Relaxed point defects in Ta2Nb3C4 (C2/m)

Each is one defect in a periodic cell, named by the atoms that it adds and removes. Nearby atoms may have rearranged, and its site needn't be the most stable one. Unless it was free, the lattice is the bulk crystal's, which may come from another functional.

Cu in place of one Ta atom (C32CuNb24Ta15), relaxed in r2SCAN:
72
Lattice="3.8623 -6.3279 -6.6836 -3.8623 -6.3279 6.6836 -2.698 0 -13.3721" pbc="T T T"
Nb 0.24 -6.326 -14.703
C -1.25 -7.909 -14.048
C -1.25 -4.743 -14.047
Nb -2.701 -9.495 -13.361
Nb -2.675 -6.326 -13.383
Nb -2.702 -3.157 -13.361
C 1.085 -6.326 -12.713
Nb -0.379 -7.909 -12.075
Nb -0.379 -4.743 -12.075
C -1.792 -9.503 -11.314
C -1.796 -6.326 -11.322
C -1.792 -3.149 -11.314
Ta -3.123 -7.908 -10.758
Ta 2.085 -6.326 -10.756
Ta -3.123 -4.744 -10.758
Ta -3.105 -11.101 -10.734
Ta -3.105 -1.551 -10.734
Ta -0.954 -9.51 -9.287
Ta -0.928 -6.326 -9.3
Ta -0.955 -3.142 -9.287
C -2.247 -11.057 -8.722
C -2.243 -7.905 -8.734
C 2.957 -6.326 -8.738
C -2.243 -4.747 -8.734
C -2.247 -1.595 -8.723
Nb -3.689 -9.459 -7.971
Nb 1.548 -7.909 -7.992
Nb -3.657 -6.326 -7.989
Nb 1.548 -4.743 -7.992
Nb -3.689 -3.193 -7.971
C 0.095 -9.504 -7.361
C 0.093 -6.326 -7.36
C 0.095 -3.148 -7.36
C -5.125 -7.9 -7.348
C -5.125 -4.752 -7.348
Nb -1.336 -11.091 -6.704
Nb -1.348 -7.913 -6.688
Nb 3.847 -6.326 -6.717
Nb -1.348 -4.739 -6.688
Nb -1.336 -1.561 -6.705
C -2.795 -9.486 -6.015
C 2.422 -7.904 -6.006
C -2.789 -6.326 -6
C 2.422 -4.748 -6.006
C -2.795 -3.166 -6.015
Nb 0.963 -9.486 -5.376
Nb -4.264 -7.894 -5.387
Nb 0.968 -6.326 -5.383
Nb -4.264 -4.759 -5.387
Nb 0.963 -3.166 -5.376
C -0.444 -11.078 -4.642
C -0.448 -7.91 -4.64
C -5.648 -6.326 -4.641
C -0.448 -4.742 -4.64
C -0.445 -1.575 -4.642
Ta -1.775 -9.495 -4.078
Ta -1.738 -6.326 -4.085
Ta -1.775 -3.157 -4.077
Cu -4.621 -6.323 -2.725
Ta 0.424 -11.075 -2.617
Ta 0.421 -7.916 -2.608
Ta 0.421 -4.736 -2.608
Ta 0.424 -1.577 -2.617
C -0.906 -6.326 -2.051
C -0.9 -9.49 -2.046
C -0.9 -3.162 -2.046
Nb -2.32 -7.883 -1.272
Nb -2.32 -4.769 -1.272
C -3.756 -6.326 -0.651
C -1.44 -7.908 0.673
C -1.44 -4.744 0.673
Nb -2.866 -6.326 1.38

Cu in place of one Nb atom (C32CuNb23Ta16), relaxed in r2SCAN:
72
Lattice="3.8623 -6.3279 -6.6836 -3.8623 -6.3279 6.6836 -2.698 0 -13.3721" pbc="T T T"
Cu -0.081 -6.326 -15.321
C -1.251 -7.916 -14.049
C -1.251 -4.736 -14.049
Nb -2.661 -6.326 -13.385
Nb -2.699 -9.506 -13.348
Nb -2.699 -3.146 -13.348
C 1.105 -6.326 -12.646
Nb -0.358 -7.881 -12.094
Nb -0.357 -4.771 -12.094
C -1.786 -9.479 -11.323
C -1.785 -6.326 -11.325
C -1.786 -3.173 -11.323
Ta -3.11 -7.906 -10.758
Ta -3.11 -4.746 -10.758
Ta -3.108 -11.057 -10.739
Ta 2.117 -6.326 -10.705
Ta -3.108 -1.595 -10.739
Ta -0.882 -9.46 -9.312
Ta -0.902 -6.326 -9.298
Ta -0.882 -3.192 -9.312
C -2.24 -11.046 -8.722
C -2.226 -7.907 -8.734
C 2.987 -6.326 -8.702
C -2.226 -4.745 -8.734
C -2.24 -1.606 -8.722
Nb -3.65 -9.489 -7.989
Nb 1.567 -7.905 -7.967
Nb -3.647 -6.326 -7.989
Nb 1.567 -4.747 -7.967
Nb -3.65 -3.164 -7.99
C 0.092 -9.493 -7.352
C 0.092 -3.159 -7.352
C -5.112 -7.911 -7.341
C 0.095 -6.326 -7.336
C -5.112 -4.741 -7.341
Nb -1.385 -11.1 -6.666
Nb -1.343 -7.913 -6.684
Nb -6.541 -6.326 -6.677
Nb -1.343 -4.739 -6.685
Nb -1.386 -1.552 -6.666
C -2.785 -9.494 -6.009
C 2.421 -7.903 -5.987
C -2.783 -6.326 -6.01
C 2.421 -4.749 -5.986
C -2.785 -3.158 -6.009
Nb 0.952 -9.494 -5.374
Nb -4.24 -7.909 -5.374
Nb 0.962 -6.326 -5.363
Nb -4.24 -4.743 -5.374
Nb 0.952 -3.157 -5.374
C -0.446 -11.076 -4.62
C -0.454 -7.911 -4.629
C -5.66 -6.326 -4.623
C -0.454 -4.741 -4.629
C -0.446 -1.576 -4.62
Ta -1.778 -9.494 -4.06
Ta -1.771 -6.326 -4.059
Ta -1.778 -3.158 -4.06
Ta 0.439 -11.068 -2.601
Ta 0.431 -7.921 -2.59
Ta -4.837 -6.326 -2.574
Ta 0.431 -4.732 -2.59
Ta 0.439 -1.584 -2.601
C -0.892 -9.496 -2.033
C -0.895 -6.326 -2.042
C -0.892 -3.156 -2.033
Nb -2.306 -7.914 -1.298
Nb -2.306 -4.738 -1.298
C -3.776 -6.326 -0.663
C -1.435 -7.908 0.677
C -1.435 -4.744 0.677
Nb -2.885 -6.326 1.307

Cu in place of one C atom (C31CuNb24Ta16), relaxed in r2SCAN:
72
Lattice="3.8623 -6.3279 -6.6836 -3.8623 -6.3279 6.6836 -2.698 0 -13.3721" pbc="T T T"
Nb 0.211 -6.328 -14.685
C -1.248 -7.907 -14.026
C -1.248 -4.748 -14.026
Nb -2.695 -6.328 -13.364
C 1.071 -6.328 -12.695
Nb -0.377 -7.894 -12.063
Nb -0.377 -4.762 -12.063
C -1.846 -9.474 -11.317
C -1.81 -6.328 -11.324
C -1.846 -3.182 -11.317
Ta -3.141 -7.899 -10.756
Ta 2.088 -6.328 -10.755
Ta -3.141 -4.757 -10.756
Ta -3.172 -11.085 -10.744
Ta -3.172 -1.571 -10.744
Ta -0.927 -9.511 -9.32
Ta -0.939 -6.328 -9.294
Ta -0.927 -3.145 -9.32
C -2.243 -11.078 -8.736
C -2.246 -7.912 -8.731
C 2.962 -6.328 -8.739
C -2.246 -4.744 -8.731
C -2.243 -1.578 -8.736
Nb -3.769 -6.328 -8.207
Nb -3.661 -9.476 -7.977
Nb 1.553 -7.911 -7.993
Nb 1.553 -4.745 -7.993
Nb -3.661 -3.18 -7.977
C 0.108 -9.508 -7.366
C 0.109 -6.328 -7.373
C 0.108 -3.148 -7.366
C -5.13 -7.922 -7.348
C -5.13 -4.733 -7.348
Nb -1.358 -11.078 -6.681
Nb -1.248 -7.99 -6.738
Nb -6.53 -6.328 -6.687
Nb -1.248 -4.665 -6.738
Nb -1.358 -1.578 -6.681
C -2.791 -9.503 -6.017
C 2.418 -7.909 -6.021
Cu -2.833 -6.328 -5.967
C 2.418 -4.747 -6.021
C -2.791 -3.153 -6.017
Nb 0.977 -9.511 -5.365
Nb 0.956 -6.328 -5.394
Nb 0.977 -3.145 -5.365
Nb -4.334 -8.047 -5.333
Nb -4.334 -4.609 -5.333
C -0.464 -11.07 -4.641
C -0.427 -7.911 -4.63
C -5.671 -6.328 -4.647
C -0.427 -4.745 -4.63
C -0.464 -1.586 -4.641
Ta -1.775 -9.466 -4.073
Ta -1.775 -3.19 -4.073
Ta -1.663 -6.328 -3.911
Ta 0.415 -11.069 -2.628
Ta 0.482 -7.939 -2.608
Ta -4.771 -6.328 -2.642
Ta 0.482 -4.717 -2.608
Ta 0.415 -1.587 -2.628
C -0.889 -9.488 -2.048
C -0.83 -6.328 -2.005
C -0.889 -3.168 -2.048
Nb -2.312 -7.908 -1.315
Nb -2.312 -4.748 -1.315
C -3.766 -6.328 -0.675
Nb -0.024 -9.479 -0.009
Nb -0.024 -3.177 -0.009
C -1.444 -7.898 0.667
C -1.444 -4.758 0.667
Nb -2.901 -6.328 1.29

Mg in place of one Ta atom (C32MgNb24Ta15), relaxed in r2SCAN:
72
Lattice="3.8623 -6.3279 -6.6836 -3.8623 -6.3279 6.6836 -2.698 0 -13.3721" pbc="T T T"
Nb 0.229 -6.326 -14.694
C -1.249 -7.909 -14.045
C -1.249 -4.743 -14.045
Nb -2.695 -9.491 -13.368
Nb -2.667 -6.326 -13.381
Nb -2.696 -3.161 -13.367
C 1.082 -6.326 -12.71
Nb -0.378 -7.911 -12.069
Nb -0.378 -4.741 -12.069
C -1.792 -9.498 -11.318
C -1.795 -6.326 -11.324
C -1.793 -3.154 -11.318
Ta -3.122 -7.908 -10.758
Ta 2.079 -6.326 -10.755
Ta -3.121 -4.744 -10.758
Ta -3.114 -11.086 -10.743
Ta -3.114 -1.566 -10.743
Ta -0.948 -9.497 -9.289
Ta -0.923 -6.326 -9.302
Ta -0.949 -3.154 -9.289
C -2.252 -11.053 -8.724
C -2.24 -7.904 -8.733
C 2.953 -6.326 -8.744
C -2.24 -4.748 -8.733
C -2.252 -1.599 -8.724
Nb -3.68 -9.466 -7.981
Nb 1.549 -7.91 -7.992
Nb -3.658 -6.326 -7.995
Nb 1.549 -4.742 -7.992
Nb -3.681 -3.186 -7.98
C 0.097 -9.499 -7.358
C -5.131 -7.899 -7.358
C 0.093 -6.326 -7.361
C -5.13 -4.753 -7.359
C 0.097 -3.153 -7.358
Nb -1.34 -11.083 -6.696
Nb -1.35 -7.912 -6.686
Nb 3.85 -6.326 -6.713
Nb -1.349 -4.74 -6.686
Nb -1.341 -1.57 -6.695
C -2.795 -9.486 -6.019
C 2.421 -7.906 -6.01
C -2.787 -6.326 -6.008
C 2.421 -4.746 -6.009
C -2.794 -3.167 -6.019
Nb 0.961 -9.486 -5.376
Nb -4.265 -7.9 -5.408
Nb 0.962 -6.326 -5.383
Nb -4.265 -4.752 -5.408
Nb 0.96 -3.166 -5.375
C -5.68 -6.326 -4.667
C -0.45 -11.075 -4.638
C -0.446 -7.917 -4.641
C -0.446 -4.735 -4.641
C -0.451 -1.577 -4.638
Ta -1.777 -9.497 -4.077
Ta -1.727 -6.326 -4.091
Ta -1.777 -3.156 -4.076
Mg -4.642 -6.326 -2.679
Ta 0.424 -11.077 -2.617
Ta 0.425 -7.914 -2.611
Ta 0.425 -4.738 -2.611
Ta 0.424 -1.576 -2.617
C -0.898 -9.49 -2.047
C -0.898 -6.326 -2.049
C -0.898 -3.162 -2.047
Nb -2.3 -7.892 -1.257
Nb -2.299 -4.76 -1.256
C -3.748 -6.326 -0.616
C -1.434 -7.909 0.685
C -1.434 -4.743 0.685
Nb -2.875 -6.326 1.371

Mg in place of one Nb atom (C32MgNb23Ta16), relaxed in r2SCAN:
72
Lattice="3.8623 -6.3279 -6.6836 -3.8623 -6.3279 6.6836 -2.698 0 -13.3721" pbc="T T T"
Nb 0.211 -6.328 -14.68
C -1.258 -7.912 -14.043
C -1.258 -4.744 -14.043
C 1.063 -6.328 -12.706
Nb -0.396 -7.911 -12.07
Nb -0.396 -4.745 -12.07
C -1.808 -9.501 -11.325
C -1.809 -6.328 -11.325
C -1.808 -3.155 -11.325
Ta -3.132 -11.082 -10.767
Ta -3.125 -7.915 -10.759
Ta 2.076 -6.328 -10.767
Ta -3.125 -4.741 -10.759
Ta -3.132 -1.573 -10.767
Ta -0.909 -9.494 -9.302
Ta -0.922 -6.328 -9.303
Ta -0.909 -3.162 -9.302
C -2.233 -11.082 -8.74
C -2.246 -7.915 -8.736
C 2.969 -6.328 -8.729
C -2.246 -4.741 -8.736
C -2.233 -1.574 -8.74
Nb -3.638 -9.509 -7.996
Nb 1.554 -7.901 -7.987
Nb -3.666 -6.328 -7.989
Nb 1.554 -4.755 -7.987
Nb -3.638 -3.147 -7.996
C 0.09 -9.495 -7.354
C -5.104 -7.924 -7.368
C 0.093 -6.328 -7.358
C -5.104 -4.731 -7.368
C 0.09 -3.161 -7.354
Nb -1.349 -11.076 -6.686
Nb -1.349 -7.911 -6.686
Nb -1.349 -4.745 -6.686
Nb -1.349 -1.58 -6.686
C -2.788 -9.495 -6.019
C 2.406 -7.924 -6.004
C -2.791 -6.328 -6.014
C 2.406 -4.731 -6.004
C -2.788 -3.161 -6.019
Nb 0.94 -9.509 -5.376
Nb -4.252 -7.901 -5.385
Nb 0.968 -6.328 -5.383
Nb -4.252 -4.755 -5.385
Nb 0.94 -3.147 -5.376
C -0.465 -11.082 -4.632
C -0.452 -7.915 -4.636
C -5.667 -6.328 -4.643
C -0.452 -4.741 -4.636
C -0.465 -1.574 -4.632
Ta -1.789 -9.494 -4.071
Ta -1.776 -6.328 -4.069
Ta -1.789 -3.162 -4.071
Ta 0.434 -11.082 -2.605
Ta 0.427 -7.915 -2.613
Ta -4.774 -6.328 -2.605
Ta 0.427 -4.741 -2.613
Ta 0.434 -1.573 -2.605
C -0.89 -9.501 -2.047
C -0.889 -6.328 -2.047
C -0.89 -3.155 -2.047
Nb -2.302 -7.911 -1.302
Nb -2.302 -4.745 -1.302
C -3.761 -6.328 -0.666
Nb 0 -9.526 0
Nb 0 -6.328 0
Nb 0 -3.13 0
Mg 0 0 0
C -1.44 -7.912 0.671
C -1.44 -4.744 0.671
Nb -2.909 -6.328 1.308

Mg in place of one C atom (C31MgNb24Ta16), relaxed in r2SCAN:
72
Lattice="3.8623 -6.3279 -6.6836 -3.8623 -6.3279 6.6836 -2.698 0 -13.3721" pbc="T T T"
Nb 0.212 -6.328 -14.688
C -1.245 -7.907 -14.027
C -1.245 -4.749 -14.027
Nb -2.692 -6.328 -13.371
C 1.073 -6.328 -12.697
Nb -0.367 -7.885 -12.064
Nb -0.367 -4.771 -12.064
C -1.862 -9.456 -11.305
C -1.804 -6.328 -11.332
C -1.862 -3.2 -11.305
Ta -3.143 -7.895 -10.764
Ta 2.088 -6.328 -10.752
Ta -3.143 -4.761 -10.764
Ta -3.172 -11.093 -10.74
Ta -3.172 -1.563 -10.74
Ta -0.932 -9.506 -9.307
Ta -0.934 -6.328 -9.292
Ta -0.932 -3.15 -9.307
C -2.241 -11.079 -8.73
C -2.251 -7.905 -8.734
C 2.963 -6.328 -8.732
C -2.251 -4.751 -8.734
C -2.241 -1.577 -8.73
Nb -3.827 -6.328 -8.379
Nb -3.664 -9.471 -7.969
Nb 1.554 -7.909 -7.986
Nb 1.554 -4.747 -7.986
Nb -3.664 -3.185 -7.969
C 0.12 -9.516 -7.362
C 0.114 -6.328 -7.365
C 0.12 -3.14 -7.362
C -5.109 -7.917 -7.336
C -5.109 -4.739 -7.336
Nb -1.357 -11.077 -6.678
Nb -1.205 -8.014 -6.737
Nb -6.501 -6.328 -6.688
Nb -1.205 -4.642 -6.737
Nb -1.357 -1.579 -6.678
Mg -2.981 -6.328 -6.079
C -2.788 -9.501 -6.014
C 2.426 -7.909 -6.019
C 2.426 -4.747 -6.019
C -2.788 -3.155 -6.014
Nb 0.982 -9.512 -5.358
Nb 0.97 -6.328 -5.389
Nb 0.982 -3.144 -5.358
Nb -4.355 -8.137 -5.266
Nb -4.355 -4.519 -5.266
C -0.46 -11.07 -4.637
C -0.419 -7.914 -4.634
C -5.652 -6.328 -4.648
C -0.419 -4.742 -4.634
C -0.46 -1.586 -4.637
Ta -1.776 -9.462 -4.066
Ta -1.776 -3.194 -4.066
Ta -1.659 -6.328 -3.907
Ta 0.407 -11.064 -2.629
Ta 0.485 -7.938 -2.61
Ta -4.756 -6.328 -2.646
Ta 0.485 -4.718 -2.61
Ta 0.407 -1.591 -2.629
C -0.893 -9.484 -2.043
C -0.834 -6.328 -2.016
C -0.893 -3.172 -2.043
Nb -2.316 -7.908 -1.314
Nb -2.316 -4.748 -1.314
C -3.764 -6.328 -0.669
Nb -0.025 -9.478 -0.01
Nb -0.025 -3.178 -0.01
C -1.445 -7.895 0.663
C -1.445 -4.761 0.663
Nb -2.902 -6.328 1.292

Hf in place of one Ta atom (C32HfNb24Ta15), relaxed in r2SCAN:
72
Lattice="3.8623 -6.3279 -6.6836 -3.8623 -6.3279 6.6836 -2.698 0 -13.3721" pbc="T T T"
Nb 0.201 -6.328 -14.675
C -1.255 -7.911 -14.042
C -1.255 -4.745 -14.042
Nb -2.684 -6.328 -13.375
C 1.073 -6.328 -12.702
Nb -0.383 -7.913 -12.062
Nb -0.383 -4.743 -12.062
C -1.801 -9.491 -11.324
C -1.802 -6.328 -11.324
C -1.801 -3.165 -11.324
Ta -3.132 -11.067 -10.757
Ta -3.127 -7.909 -10.757
Ta 2.076 -6.328 -10.753
Ta -3.127 -4.747 -10.757
Ta -3.132 -1.589 -10.757
Ta -0.926 -9.484 -9.3
Ta -0.919 -6.328 -9.304
Ta -0.926 -3.172 -9.3
C -2.255 -11.063 -8.732
C -2.243 -7.907 -8.733
C 2.96 -6.328 -8.741
C -2.243 -4.749 -8.733
C -2.255 -1.593 -8.732
Nb -3.667 -9.484 -7.992
Nb 1.548 -7.91 -7.992
Nb -3.662 -6.328 -7.998
Nb 1.548 -4.745 -7.992
Nb -3.667 -3.172 -7.992
C 0.095 -9.492 -7.354
C -5.129 -7.905 -7.365
C 0.092 -6.328 -7.358
C -5.129 -4.751 -7.365
C 0.095 -3.164 -7.354
Nb -1.349 -11.072 -6.683
Nb -1.35 -7.909 -6.686
Nb 3.853 -6.328 -6.696
Nb -1.35 -4.746 -6.686
Nb -1.349 -1.584 -6.683
C -2.793 -9.49 -6.019
C 2.419 -7.91 -6.016
C -2.788 -6.328 -6.021
C 2.419 -4.745 -6.016
C -2.793 -3.166 -6.019
Nb 0.96 -9.49 -5.377
Nb -4.256 -7.913 -5.404
Nb 0.96 -6.328 -5.38
Nb -4.256 -4.743 -5.404
Nb 0.96 -3.166 -5.377
C -5.691 -6.328 -4.667
C -0.458 -11.074 -4.636
C -0.452 -7.915 -4.639
C -0.452 -4.741 -4.639
C -0.458 -1.582 -4.636
Ta -1.781 -9.494 -4.071
Ta -1.758 -6.328 -4.08
Ta -1.781 -3.162 -4.071
Ta 0.425 -11.076 -2.618
Ta 0.429 -7.912 -2.617
Hf -4.718 -6.328 -2.648
Ta 0.429 -4.744 -2.617
Ta 0.425 -1.58 -2.618
C -0.896 -9.492 -2.049
C -0.891 -6.328 -2.048
C -0.896 -3.164 -2.049
Nb -2.298 -7.908 -1.28
Nb -2.298 -4.748 -1.28
C -3.753 -6.328 -0.627
Nb 0.001 -9.489 -0.002
Nb 0.001 -3.167 -0.002
C -1.437 -7.91 0.681
C -1.437 -4.746 0.681
Nb -2.892 -6.328 1.337

Hf in place of one Nb atom (C32HfNb23Ta16), relaxed in r2SCAN:
72
Lattice="3.8623 -6.3279 -6.6836 -3.8623 -6.3279 6.6836 -2.698 0 -13.3721" pbc="T T T"
Nb 0.201 -6.328 -14.679
C -1.256 -7.909 -14.041
C -1.256 -4.747 -14.041
C 1.068 -6.328 -12.704
Nb -0.388 -7.909 -12.065
Nb -0.388 -4.747 -12.065
C -1.805 -9.49 -11.321
C -1.806 -6.328 -11.324
C -1.805 -3.166 -11.321
Ta -3.129 -7.911 -10.755
Ta 2.08 -6.328 -10.757
Ta -3.129 -4.745 -10.755
Ta -3.133 -11.066 -10.747
Ta -3.133 -1.59 -10.747
Ta -0.915 -9.491 -9.302
Ta -0.919 -6.328 -9.304
Ta -0.915 -3.165 -9.302
C -2.237 -11.077 -8.735
C -2.243 -7.912 -8.734
C 2.967 -6.328 -8.745
C -2.243 -4.744 -8.734
C -2.237 -1.579 -8.735
Nb -3.655 -9.497 -7.994
Nb 1.541 -7.917 -7.999
Nb -3.654 -6.328 -7.993
Nb 1.541 -4.739 -7.999
Nb -3.655 -3.159 -7.994
C 0.091 -9.495 -7.354
C -5.106 -7.924 -7.365
C 0.09 -6.328 -7.357
C -5.106 -4.732 -7.365
C 0.091 -3.161 -7.354
Nb -1.349 -11.075 -6.686
Nb -1.349 -7.912 -6.686
Nb -1.349 -4.744 -6.686
Nb -1.349 -1.58 -6.686
C -2.789 -9.495 -6.018
C 2.408 -7.924 -6.007
C -2.788 -6.328 -6.015
C 2.408 -4.732 -6.007
C -2.789 -3.161 -6.018
Nb 0.957 -9.497 -5.378
Nb -4.239 -7.917 -5.373
Nb 0.956 -6.328 -5.379
Nb -4.239 -4.739 -5.373
Nb 0.957 -3.159 -5.378
C -0.461 -11.077 -4.637
C -0.455 -7.912 -4.638
C -5.665 -6.328 -4.627
C -0.455 -4.744 -4.638
C -0.461 -1.579 -4.637
Ta -1.783 -9.491 -4.07
Ta -1.779 -6.328 -4.068
Ta -1.783 -3.165 -4.07
Ta 0.435 -11.066 -2.625
Ta 0.431 -7.911 -2.617
Ta -4.778 -6.328 -2.615
Ta 0.431 -4.745 -2.617
Ta 0.435 -1.59 -2.625
C -0.893 -9.49 -2.051
C -0.893 -3.166 -2.051
C -0.892 -6.328 -2.048
Nb -2.31 -7.909 -1.307
Nb -2.31 -4.747 -1.307
C -3.766 -6.328 -0.668
Nb 0 -9.489 0
Nb 0 -6.328 0
Nb 0 -3.167 0
Hf 0 0 0
C -1.442 -7.909 0.669
C -1.442 -4.747 0.669
Nb -2.899 -6.328 1.307

Hf in place of one C atom (C31HfNb24Ta16), relaxed in r2SCAN:
72
Lattice="3.8623 -6.3279 -6.6836 -3.8623 -6.3279 6.6836 -2.698 0 -13.3721" pbc="T T T"
Nb 0.226 -6.328 -14.699
C -1.241 -7.896 -14.033
C -1.241 -4.76 -14.033
C 1.101 -6.328 -12.723
Nb -0.366 -7.827 -12.053
Nb -0.366 -4.829 -12.053
C -1.832 -6.328 -11.353
C -1.938 -9.399 -11.269
C -1.938 -3.256 -11.269
Ta -3.186 -7.874 -10.788
Ta 2.106 -6.328 -10.755
Ta -3.186 -4.782 -10.788
Ta -3.152 -11.082 -10.741
Ta -3.152 -1.574 -10.741
Ta -0.93 -9.454 -9.275
Ta -0.902 -6.328 -9.311
Ta -0.93 -3.201 -9.275
C -2.215 -11.072 -8.735
C -2.257 -7.888 -8.747
C 2.967 -6.328 -8.73
C -2.257 -4.768 -8.747
C -2.215 -1.584 -8.735
Nb -3.755 -6.328 -8.507
Nb -3.665 -9.492 -7.979
Nb 1.565 -7.904 -7.984
Nb 1.565 -4.752 -7.984
Nb -3.665 -3.164 -7.979
C 0.098 -9.473 -7.354
C 0.106 -6.328 -7.374
C 0.098 -3.183 -7.354
C -5.046 -7.897 -7.285
C -5.046 -4.759 -7.285
Nb -1.324 -11.074 -6.695
Nb -1.336 -7.905 -6.672
Nb -6.538 -6.328 -6.681
Nb -1.336 -4.751 -6.672
Nb -1.324 -1.581 -6.695
C -2.728 -9.592 -6.024
C 2.429 -7.909 -6.014
Hf -3.617 -6.328 -5.983
C 2.429 -4.747 -6.014
C -2.728 -3.064 -6.024
Nb 0.98 -9.496 -5.396
Nb 0.973 -6.328 -5.396
Nb 0.98 -3.16 -5.396
Nb -4.22 -8.41 -5.144
Nb -4.22 -4.246 -5.144
C -5.595 -6.328 -4.658
C -0.416 -11.088 -4.64
C -0.424 -7.926 -4.632
C -0.424 -4.73 -4.632
C -0.416 -1.567 -4.64
Ta -1.727 -9.52 -4.049
Ta -1.686 -6.328 -3.985
Ta -1.727 -3.136 -4.049
Ta -4.746 -6.328 -2.681
Ta 0.436 -11.074 -2.615
Ta 0.477 -7.932 -2.623
Ta 0.477 -4.724 -2.623
Ta 0.436 -1.582 -2.615
C -0.884 -9.494 -2.036
C -0.841 -6.328 -2.048
C -0.884 -3.162 -2.036
Nb -2.29 -7.905 -1.332
Nb -2.29 -4.751 -1.332
C -3.736 -6.328 -0.706
Nb -0.009 -9.484 -0.013
Nb 0.008 -6.328 -0.031
Nb -0.009 -3.172 -0.013
C -1.446 -7.901 0.632
C -1.446 -4.755 0.632
Nb -2.902 -6.328 1.274

Zn in place of one Ta atom (C32Nb24Ta15Zn), relaxed in r2SCAN:
72
Lattice="3.8623 -6.3279 -6.6836 -3.8623 -6.3279 6.6836 -2.698 0 -13.3721" pbc="T T T"
Nb 0.236 -6.326 -14.7
C -1.252 -7.91 -14.046
C -1.253 -4.742 -14.045
Nb -2.7 -9.493 -13.366
Nb -2.669 -6.326 -13.379
Nb -2.7 -3.159 -13.366
C 1.079 -6.326 -12.71
Nb -0.381 -7.911 -12.071
Nb -0.381 -4.741 -12.071
C -1.797 -9.504 -11.315
C -1.796 -6.326 -11.322
C -1.797 -3.148 -11.315
Ta -3.121 -7.911 -10.756
Ta 2.079 -6.326 -10.754
Ta -3.121 -4.74 -10.756
Ta -3.118 -11.095 -10.736
Ta -3.118 -1.557 -10.736
Ta -0.954 -9.518 -9.286
Ta -0.93 -6.326 -9.299
Ta -0.954 -3.133 -9.286
C -2.248 -11.067 -8.723
C -2.24 -7.908 -8.733
C 2.95 -6.326 -8.74
C -2.24 -4.744 -8.733
C -2.248 -1.584 -8.723
Nb -3.689 -9.461 -7.975
Nb 1.544 -7.911 -7.99
Nb -3.663 -6.326 -7.992
Nb 1.544 -4.741 -7.991
Nb -3.69 -3.192 -7.975
C 0.092 -9.503 -7.357
C -5.131 -7.899 -7.353
C 0.088 -6.326 -7.36
C -5.131 -4.753 -7.353
C 0.092 -3.149 -7.357
Nb -1.345 -11.088 -6.698
Nb -1.351 -7.914 -6.686
Nb 3.847 -6.326 -6.716
Nb -1.351 -4.738 -6.686
Nb -1.345 -1.564 -6.697
C -2.798 -9.485 -6.016
C 2.416 -7.905 -6.008
C -2.788 -6.326 -6.012
C 2.416 -4.747 -6.008
C -2.798 -3.167 -6.016
Nb 0.959 -9.486 -5.376
Nb -4.268 -7.896 -5.394
Nb 0.957 -6.326 -5.379
Nb -4.268 -4.756 -5.395
Nb 0.959 -3.166 -5.376
C -5.685 -6.326 -4.662
C -0.449 -11.077 -4.638
C -0.454 -7.918 -4.639
C -0.454 -4.734 -4.639
C -0.449 -1.575 -4.638
Ta -1.779 -9.502 -4.077
Ta -1.743 -6.326 -4.086
Ta -1.779 -3.15 -4.077
Zn -4.395 -6.326 -2.798
Ta 0.42 -11.076 -2.615
Ta 0.42 -7.915 -2.61
Ta 0.42 -4.737 -2.61
Ta 0.42 -1.576 -2.615
C -0.903 -9.49 -2.045
C -0.898 -6.326 -2.046
C -0.903 -3.162 -2.045
Nb -2.311 -7.887 -1.262
Nb -2.311 -4.765 -1.262
C -3.756 -6.326 -0.61
C -1.438 -7.909 0.684
C -1.438 -4.743 0.684
Nb -2.872 -6.326 1.379

Zn in place of one Nb atom (C32Nb23Ta16Zn), relaxed in r2SCAN:
72
Lattice="3.8623 -6.3279 -6.6836 -3.8623 -6.3279 6.6836 -2.698 0 -13.3721" pbc="T T T"
Zn -0.007 -6.326 -15.083
C -1.261 -7.924 -14.046
C -1.261 -4.728 -14.046
Nb -2.7 -9.506 -13.352
Nb -2.69 -6.326 -13.373
Nb -2.7 -3.146 -13.352
C 1.095 -6.326 -12.676
Nb -0.362 -7.886 -12.095
Nb -0.362 -4.766 -12.095
C -1.788 -9.481 -11.325
C -1.788 -6.326 -11.325
C -1.788 -3.171 -11.325
Ta -3.113 -7.907 -10.758
Ta -3.113 -4.745 -10.758
Ta -3.106 -11.056 -10.74
Ta 2.109 -6.326 -10.72
Ta -3.106 -1.596 -10.74
Ta -0.878 -9.466 -9.316
Ta -0.907 -6.326 -9.301
Ta -0.878 -3.186 -9.316
C -2.237 -11.047 -8.726
C -2.226 -7.906 -8.735
C 2.977 -6.326 -8.709
C -2.226 -4.746 -8.735
C -2.237 -1.605 -8.726
Nb -3.644 -9.472 -7.999
Nb 1.564 -7.906 -7.97
Nb -3.65 -6.326 -7.99
Nb 1.564 -4.746 -7.97
Nb -3.644 -3.18 -7.999
C 0.093 -9.491 -7.353
C 0.093 -3.161 -7.353
C -5.115 -7.909 -7.346
C 0.097 -6.326 -7.339
C -5.115 -4.743 -7.346
Nb -1.38 -11.095 -6.673
Nb -1.342 -7.911 -6.687
Nb -6.546 -6.326 -6.679
Nb -1.342 -4.741 -6.687
Nb -1.38 -1.557 -6.673
C -2.785 -9.491 -6.013
C 2.42 -7.902 -5.988
C -2.783 -6.326 -6.013
C 2.42 -4.75 -5.988
C -2.785 -3.161 -6.013
Nb 0.953 -9.495 -5.373
Nb -4.24 -7.906 -5.377
Nb 0.963 -6.326 -5.361
Nb -4.24 -4.746 -5.377
Nb 0.953 -3.157 -5.373
C -0.451 -11.077 -4.626
C -0.455 -7.911 -4.631
C -5.659 -6.326 -4.627
C -0.455 -4.741 -4.631
C -0.451 -1.575 -4.626
Ta -1.779 -9.492 -4.066
Ta -1.774 -6.326 -4.06
Ta -1.779 -3.16 -4.066
Ta 0.435 -11.071 -2.606
Ta 0.428 -7.924 -2.59
Ta -4.801 -6.326 -2.594
Ta 0.428 -4.728 -2.59
Ta 0.435 -1.581 -2.606
C -0.895 -9.497 -2.038
C -0.894 -6.326 -2.044
C -0.895 -3.155 -2.038
Nb -2.308 -7.913 -1.302
Nb -2.308 -4.739 -1.302
C -3.772 -6.326 -0.667
C -1.437 -7.909 0.677
C -1.437 -4.743 0.677
Nb -2.889 -6.326 1.304
